Relaxed surfaces of Zr5O2 (C2/c)

Miller indices refer to the conventional cell with roughly a = 14.3 Å, b = 5.7 Å, c = 6.1 Å, beta = 105.0°. A slab's termination, or an adsorbate's site, needn't be the most stable one. Unless it was free, the lattice is the bulk crystal's, which may come from another functional.

A (331) slab (28 O and 70 Zr atoms), relaxed in r2SCAN:
98
Lattice="7.6727 0 0 2.2621 19.113 0 0 0 24.8827" pbc="T T F"
O 2.76 0.954 7.617
Zr 0.686 1.338 7.634
O 8.109 6.728 7.632
Zr 3.591 15.923 7.587
O 9.205 16.272 7.635
Zr 4.852 0.719 7.683
Zr 0.796 4.623 7.677
Zr 4.211 5.024 7.703
Zr 4.371 8.396 7.714
Zr 7.62 8.77 7.676
O 3.91 10.472 7.673
Zr 7.876 12.225 7.687
Zr 3.452 12.539 7.671
Zr 7.078 16.564 7.687
O 6.617 1.006 9.019
O 3.612 14.276 9.033
Zr 2.915 2.609 9.117
O 2.456 4.827 9.128
O 7.776 10.495 9.136
Zr 5.547 10.809 9.111
Zr 9.396 17.902 9.105
Zr 4.79 18.449 9.096
Zr 6.084 3.243 9.232
Zr 6.522 6.364 9.214
Zr 1.993 7.038 9.184
Zr 2.317 10.2 9.167
Zr 5.891 14.002 9.199
Zr 8.994 14.65 9.177
Zr 3.738 15.934 10.731
Zr 5.053 0.639 10.802
Zr 0.508 1.298 10.802
Zr 0.894 4.489 10.814
Zr 4.04 5.099 10.796
O 2.127 8.599 10.804
Zr 7.539 8.929 10.816
Zr 7.931 12.095 10.814
Zr 3.375 12.745 10.774
O 7.455 14.336 10.806
Zr 6.974 16.548 10.828
O 3.258 18.171 10.79
O 6.298 4.806 10.878
Zr 4.364 8.345 10.901
O 0.691 2.885 12.421
Zr 6.47 6.404 12.444
Zr 1.906 7.06 12.449
O 5.993 8.634 12.432
Zr 2.283 10.218 12.42
Zr 5.898 14.019 12.434
Zr 9.006 14.675 12.439
Zr 9.377 17.87 12.388
Zr 4.857 18.467 12.367
Zr 2.946 2.612 12.516
Zr 6.099 3.209 12.495
Zr 5.52 10.862 12.463
O 1.81 12.446 12.451
O 7.112 18.194 12.462
Zr 3.439 12.735 13.982
O 9.178 16.273 14.005
Zr 5.033 0.668 14.081
Zr 0.488 1.328 14.081
O 4.545 2.908 14.093
Zr 0.829 4.531 14.055
O 8.021 6.743 14.076
Zr 4.429 8.335 14.108
Zr 7.545 8.984 14.068
Zr 7.937 12.15 14.066
O 5.677 12.48 14.078
Zr 3.763 15.981 14.086
Zr 6.909 16.59 14.069
Zr 4.065 5.145 14.152
Zr 6.482 6.429 15.706
Zr 1.912 7.077 15.684
O 7.7 10.584 15.747
Zr 5.486 10.879 15.716
Zr 5.81 14.041 15.699
Zr 8.954 14.716 15.669
Zr 9.392 17.836 15.65
Zr 3.013 2.63 15.787
Zr 6.08 3.177 15.778
O 4.191 6.803 15.849
Zr 2.256 10.27 15.772
O 5.347 16.253 15.754
Zr 4.888 18.47 15.766
O 6.597 0.961 15.863
Zr 4.855 0.628 17.249
Zr 0.689 1.247 17.2
Zr 0.725 4.515 17.195
O 6.271 4.807 17.248
Zr 4.352 8.54 17.212
Zr 7.6 8.854 17.195
O 3.893 10.608 17.209
Zr 7.856 12.309 17.206
Zr 3.433 12.683 17.169
Zr 3.592 16.055 17.18
Zr 7.008 16.457 17.205
O 2.781 1.012 17.266
Zr 4.212 5.157 17.296
O 7.367 14.351 17.25

A (001) slab (8 O and 20 Zr atoms), relaxed in r2SCAN:
28
Lattice="5.6612 0 0 2.8306 7.1315 0 0 0 26.3227" pbc="T T F"
Zr 2.162 2.184 8.033
Zr 3.166 5.177 8.291
O 4.16 3.268 8.458
Zr 4.964 1.2 8.873
O 7.094 6.177 9.049
Zr 6.075 4.117 9.308
Zr 5.151 6.991 9.834
Zr 3.306 3.138 10.602
Zr 8.02 6.058 11.125
O 7.008 4.029 11.411
Zr 6.248 1.904 11.601
O 4.251 6.977 11.948
Zr 5.189 4.941 12.301
Zr 3.315 0.799 12.817
Zr 2.346 3.882 13.506
Zr 3.303 6.872 14.022
O 4.241 4.835 14.375
Zr 5.075 2.777 14.721
O 4.315 0.652 14.911
Zr 6.133 5.754 15.198
Zr 2.355 1.543 15.721
Zr 3.34 4.821 16.489
Zr 5.248 0.563 17.014
O 7.059 5.635 17.274
Zr 6.358 3.481 17.449
O 1.502 1.413 17.865
Zr 5.326 6.636 18.032
Zr 3.499 2.497 18.29

A (11-3) slab (24 O and 60 Zr atoms), relaxed in r2SCAN:
84
Lattice="7.6727 0 0 0.043 16.325 0 0 0 25.2501" pbc="T T F"
Zr 1.809 1.65 7.698
Zr 2.028 4.978 7.68
O 0.237 6.435 7.741
Zr 1.947 11.488 7.708
O 0.301 13.087 7.706
Zr 2.025 14.629 7.666
Zr 1.931 8.125 7.813
O 4.124 4.835 7.989
O 4.154 14.757 7.973
Zr 6.324 14.559 8.118
Zr 6.387 4.883 8.185
Zr 6.556 1.562 8.342
Zr 6.52 8.096 8.262
Zr 6.555 11.451 8.272
Zr 4.001 0.006 9.41
Zr 3.991 3.197 9.379
Zr 4.084 6.498 9.41
Zr 4.027 13.047 9.379
Zr 4.022 9.851 9.49
O 6.25 3.299 9.75
O 6.291 9.777 9.696
O 2.425 1.624 9.823
O 2.426 11.433 9.842
Zr 0.861 0.018 10.093
Zr 0.844 3.253 10.08
Zr 0.768 6.53 10.091
Zr 0.885 9.813 10.077
Zr 0.876 13.094 10.074
Zr 6.062 8.172 11.335
Zr 6.021 1.668 11.357
Zr 6.04 4.874 11.352
Zr 6.115 11.403 11.365
Zr 6.094 14.759 11.36
O 4.43 0.003 11.644
O 4.496 6.567 11.645
O 0.656 14.685 11.641
O 0.63 8.199 11.674
Zr 2.9 1.667 12.013
Zr 2.954 4.911 12.007
Zr 2.889 8.114 11.957
Zr 2.884 11.485 11.999
Zr 2.923 14.724 12.001
Zr 0.411 6.561 13.243
Zr 0.465 9.805 13.238
Zr 0.485 13.073 13.249
Zr 0.477 3.358 13.293
Zr 0.524 16.312 13.251
O 2.735 3.273 13.576
O 6.542 4.905 13.605
O 6.608 11.469 13.606
O 2.752 13.112 13.609
Zr 4.923 0.069 13.886
Zr 4.976 3.3 13.915
Zr 4.997 6.598 13.898
Zr 5.017 9.804 13.893
Zr 4.987 13.038 13.891
Zr 2.48 1.659 15.173
Zr 2.598 4.942 15.159
Zr 2.521 8.219 15.171
Zr 2.504 11.454 15.157
Zr 2.532 14.703 15.177
O 0.939 0.039 15.408
O 0.94 9.848 15.427
O 4.788 8.173 15.501
O 4.747 1.695 15.554
Zr 7.016 1.621 15.76
Zr 6.953 4.974 15.84
Zr 7.037 11.466 15.841
Zr 7.047 8.275 15.871
Zr 7.054 14.75 15.871
Zr 4.482 9.91 16.908
Zr 4.482 0.021 16.978
Zr 4.517 3.376 16.988
Zr 4.651 6.589 17.065
Zr 4.757 13.238 17.132
O 6.913 6.637 17.261
O 6.927 13.04 17.277
Zr 1.434 3.347 17.437
O 3.128 5.037 17.509
O 3.107 14.71 17.544
Zr 1.461 16.309 17.542
Zr 1.337 6.494 17.57
Zr 1.556 9.822 17.553
Zr 1.383 13.168 17.584

A (21-1) slab (24 O and 60 Zr atoms), relaxed in r2SCAN:
84
Lattice="8.3454 0 0 -2.0017 14.9855 0 0 0 25.2782" pbc="T T F"
O 0.835 0.503 7.706
Zr 0.114 2.688 7.707
Zr 1.018 5.728 7.671
Zr 2.384 8.701 7.72
Zr 3.616 11.758 7.662
O 5.891 12.597 7.679
Zr 5.018 14.7 7.665
O 5.077 0.51 7.941
O 1.698 12.548 7.96
Zr 3.031 1.232 8.117
Zr -0.351 13.451 8.188
Zr 5.163 7.527 8.253
Zr 6.507 10.585 8.306
Zr 3.763 4.292 8.377
Zr 5.78 2.018 9.436
Zr 6.869 5.089 9.419
Zr -0.23 8.02 9.433
Zr 1.077 10.985 9.365
Zr 2.412 13.992 9.464
O 4.75 5.915 9.69
O 6.055 8.912 9.72
O 0.603 5.935 9.854
O 1.86 8.879 9.875
Zr 0.303 0.774 10.024
Zr 5.373 12.856 10.027
Zr 1.362 3.846 10.119
Zr 2.699 6.772 10.105
Zr 3.958 9.815 10.097
Zr 3.164 1.371 11.299
Zr 4.448 4.317 11.32
Zr 5.569 7.35 11.364
Zr 6.834 10.239 11.411
Zr -0.129 13.348 11.363
O 1.111 2.18 11.635
O 1.982 14.218 11.639
O 5.249 2.23 11.666
O 6.141 14.218 11.661
Zr 6.076 0.109 11.974
Zr 7.325 3.023 12.029
Zr 0.136 6.128 12.029
Zr 1.404 9.096 12.024
Zr 2.719 12.114 12.099
Zr 1.858 3.627 13.249
Zr 3.015 6.731 13.249
Zr 5.62 12.626 13.18
Zr 0.591 0.658 13.254
Zr 4.264 9.645 13.304
O 5.091 7.524 13.613
O 0.883 7.574 13.644
O 2.198 10.522 13.617
O 6.356 10.521 13.639
Zr 4.771 2.404 13.914
Zr 0.121 11.391 13.915
Zr 1.504 14.501 13.867
Zr 5.892 5.437 13.959
Zr 7.176 8.383 13.98
Zr 7.641 2.982 15.173
Zr 0.632 5.908 15.16
Zr 4.38 14.925 15.181
Zr 1.692 8.98 15.254
Zr 2.965 11.884 15.251
O 0.134 0.875 15.403
O 1.392 3.819 15.424
O 4.285 0.842 15.558
O 5.59 3.839 15.588
Zr 2.224 1.734 15.845
Zr 4.56 7.736 15.842
Zr 5.927 10.748 15.814
Zr 3.471 4.665 15.859
Zr -1.084 13.755 15.913
Zr 6.577 5.462 16.901
Zr 5.177 2.227 17.025
Zr 1.831 14.154 16.972
Zr 0.344 11.289 17.09
Zr -1.036 8.522 17.161
O 5.263 9.244 17.337
O 6.64 12.191 17.318
Zr 7.956 1.054 17.558
Zr 0.976 4.026 17.607
Zr 1.881 7.066 17.571
O 1.16 9.251 17.572
Zr 3.32 10.04 17.613
O 2.447 12.142 17.599
Zr 4.722 12.982 17.617

A (71-1) slab (24 O and 60 Zr atoms), relaxed in r2SCAN:
84
Lattice="8.3454 0 0 1.9166 15.0059 0 0 0 25.2666" pbc="T T F"
Zr 6.504 7.101 7.619
Zr 0.755 1.24 7.691
O 8.743 6.395 7.712
Zr 5.369 10.323 7.738
O 6.226 12.387 7.725
Zr 3.921 13.149 7.676
Zr 7.952 4.286 7.794
O 4.566 6.364 7.963
O 1.958 12.394 7.989
Zr 2.539 5.661 8.086
Zr 8.285 11.515 8.182
Zr 3.497 2.523 8.334
Zr 9.389 8.41 8.295
Zr 6.833 14.404 8.324
Zr 5.273 4.909 9.446
Zr 4.004 7.945 9.395
Zr 2.753 10.904 9.394
Zr 9.734 13.918 9.406
Zr 6.579 1.882 9.476
O 4.463 1.028 9.745
O 8.99 10.058 9.723
O 4.802 10.06 9.822
O 0.32 1.006 9.85
Zr 6.909 9.195 10.035
Zr 2.377 0.156 10.093
Zr 1.099 3.109 10.128
Zr 8.257 6.144 10.067
Zr 5.619 12.194 10.083
Zr 2.777 5.557 11.34
Zr 8.552 11.647 11.301
Zr 4.063 2.58 11.375
Zr 1.426 8.694 11.375
Zr 7.224 14.62 11.395
O 4.886 4.717 11.653
O 0.69 4.759 11.678
O 5.158 13.731 11.657
O 9.312 13.762 11.653
Zr 8.18 0.852 12.032
Zr 6.932 3.877 11.997
Zr 5.654 6.837 12.03
Zr 4.419 9.844 11.994
Zr 3.072 12.897 11.965
Zr 2.77 0.321 13.236
Zr 8.589 6.307 13.235
Zr 1.491 3.281 13.269
Zr 7.268 9.267 13.302
Zr 5.921 12.321 13.273
O 3.538 2.442 13.614
O 7.733 2.399 13.588
O 5.182 8.434 13.61
O 9.374 8.403 13.614
Zr 5.646 1.601 13.926
Zr 4.361 4.579 13.892
Zr 3.116 7.545 13.872
Zr 8.914 13.47 13.892
Zr 1.788 10.517 13.965
Zr 7.325 4.05 15.138
Zr 0.167 1.015 15.199
Zr 6.046 7.003 15.174
Zr 4.721 9.971 15.183
Zr 3.431 12.97 15.232
O 8.103 6.153 15.416
O 5.538 12.105 15.445
O 3.961 6.131 15.522
O 9.696 12.106 15.543
Zr 3.151 2.25 15.821
Zr 1.845 5.277 15.79
Zr 8.951 8.247 15.86
Zr 7.587 11.26 15.873
Zr 6.336 14.219 15.872
Zr 4.926 4.636 16.933
Zr 3.507 7.761 16.943
Zr 9.297 13.755 16.972
Zr 2.055 10.65 17.085
Zr 5.884 1.497 17.181
O 3.858 0.795 17.304
O 8.382 9.77 17.278
Zr 0.471 2.873 17.472
O 4.114 9.778 17.542
Zr 4.971 11.842 17.528
Zr 1.92 0.058 17.648
O 8.026 0.764 17.555
Zr 7.669 5.918 17.576
Zr 6.419 9.015 17.591

A (31-1) slab (16 O and 40 Zr atoms), relaxed in r2SCAN:
56
Lattice="8.3454 0 0 1.2517 8.5233 0 0 0 28.0161" pbc="T T F"
Zr 2.377 4.458 7.61
O 4.651 4.992 7.593
O 8.8 5.481 7.66
Zr 6.561 5.997 7.769
Zr 1.216 1.511 8.287
Zr 5.273 3.254 8.528
Zr 1.115 6.976 8.974
Zr 4.013 0.324 9.12
Zr 8.198 4.046 9.405
Zr 4.033 5.988 9.618
Zr 6.952 1.141 10.188
O 4.869 2.044 10.292
O 0.674 2.104 10.351
Zr 2.756 3.027 10.424
Zr 6.887 6.792 10.821
O 4.793 7.692 10.974
O 9 7.678 11.008
Zr 1.493 0.101 11.068
Zr 5.651 3.79 11.566
Zr 1.423 5.715 11.818
Zr 4.384 0.922 12.204
Zr 8.565 2.783 12.424
Zr 4.403 6.483 12.837
Zr 8.551 8.417 13.087
Zr 3.088 3.605 13.564
O 1.022 4.512 13.684
O 5.17 4.53 13.693
Zr 7.255 5.417 13.805
Zr 1.833 0.724 14.211
O 3.918 1.611 14.323
O 8.067 1.629 14.332
Zr 6 2.536 14.452
Zr 1.789 6.247 14.929
Zr 5.937 8.181 15.179
Zr 0.523 3.357 15.592
Zr 4.704 5.219 15.812
Zr 7.665 0.425 16.198
Zr 3.437 2.351 16.45
Zr 7.596 6.04 16.948
O 1.34 6.986 17.008
O 5.547 6.972 17.042
Zr 3.453 7.872 17.195
Zr 6.332 3.114 17.593
O 8.415 4.036 17.665
O 4.219 4.097 17.724
Zr 2.137 5 17.828
Zr 5.055 0.153 18.398
Zr 0.89 2.095 18.611
Zr 5.075 5.817 18.896
Zr 9.225 7.689 19.042
Zr 3.815 2.887 19.489
Zr 7.872 4.63 19.729
Zr 2.528 0.144 20.247
O 0.288 0.66 20.356
O 4.438 1.149 20.423
Zr 6.711 1.683 20.406
